Relaxed structures from a DFT study of these cases:
- the reaction Ga* + 3 F* → Ga vacancy + GaF3(g) at a top Ga atom (originally bonded to 3 F and 2 O) on fluorinated β-Ga2O3(010), with 11.6 F per nm²
- a top Ga atom (originally bonded to 3 F and 2 O) carrying 2 H (the surface has 2 F fewer) on fluorinated β-Ga2O3(010), with 11.6 F per nm²
- the reaction Ga* + 3 F* + 3 SiH4(g) → Ga vacancy + GaH3(g) + 3 SiH3F(g) at a top Ga atom (originally bonded to 3 F and 2 O) on fluorinated β-Ga2O3(010), with 11.6 F per nm²
- gaseous GaH3
- the vacancy left by removing a top Ga atom (originally bonded to 3 F and 2 O) and 3 F on fluorinated β-Ga2O3(010), with 11.6 F per nm²
- the reaction Ga* + 3 F* + 3 H2(g) → Ga vacancy + GaH3(g) + 3 HF(g) at a top Ga atom (originally bonded to 3 F and 2 O) on fluorinated β-Ga2O3(010), with 11.6 F per nm²

They can include metastable forms and reference structures, such as a clean host or a free molecule. Learned potentials proposed many of the starting structures, and made any amorphous part.

A molecule (1 Ga and 3 H atoms), relaxed in r2SCAN+rVV10:
4
pbc="F F F"
Ga 0 0 0
H 0.078 -0.717 -1.367
H -1.026 -0.465 1.059
H 0.947 1.182 0.308

A molecule (2 Ga and 6 H atoms), relaxed in r2SCAN+rVV10:
8
pbc="F F F"
Ga 0.937 -0.394 -0.774
H -0.191 0.917 -0.699
H 2.325 0.156 -0.434
H 0.484 -1.341 -1.889
Ga -0.937 0.394 0.774
H -2.324 -0.158 0.431
H 0.193 -0.916 0.701
H -0.487 1.341 1.891
